Relaxed crystal structures

Y2ReO6 (P42/mnm), relaxed in r2SCAN:
{"group": "P4_2/mnm", "cell": {"a": 4.934, "c": 9.997}, "sites": [["Y", "4e", 0, 0, 0.3289], ["Re", "2a", 0, 0, 0], ["O", "4f", 0.2668, 0.2668, 0], ["O", "8j", 0.314, 0.314, 0.3535]]}

Lu2WO6 (P42/mnm), relaxed in r2SCANh:
{"group": "P4_2/mnm", "cell": {"a": 4.888, "c": 9.707}, "sites": [["Lu", "4e", 0, 0, 0.3331], ["W", "2a", 0, 0, 0], ["O", "4f", 0.2782, 0.2782, 0], ["O", "8j", 0.3144, 0.3144, 0.3532]]}

Lu2UO6 (P42/mnm), relaxed in r2SCAN:
{"group": "P4_2/mnm", "cell": {"a": 4.993, "c": 10.209}, "sites": [["Lu", "4e", 0, 0, 0.3341], ["U", "2a", 0, 0, 0], ["O", "4f", 0.296, 0.296, 0], ["O", "8j", 0.3125, 0.3125, 0.3414]]}

SrTa2O6 (P42/mnm), relaxed in r2SCAN:
{"group": "P4_2/mnm", "cell": {"a": 4.962, "c": 9.738}, "sites": [["Ta", "4e", 0, 0, 0.3328], ["Sr", "2a", 0, 0, 0], ["O", "4f", 0.3328, 0.3328, 0], ["O", "8j", 0.2782, 0.2782, 0.2984]]}

CdTa2O6 (P42/mnm), relaxed in r2SCAN:
{"group": "P4_2/mnm", "cell": {"a": 4.858, "c": 9.459}, "sites": [["Ta", "4e", 0, 0, 0.3318], ["Cd", "2a", 0, 0, 0], ["O", "4f", 0.3224, 0.3224, 0], ["O", "8j", 0.2864, 0.2864, 0.3097]]}
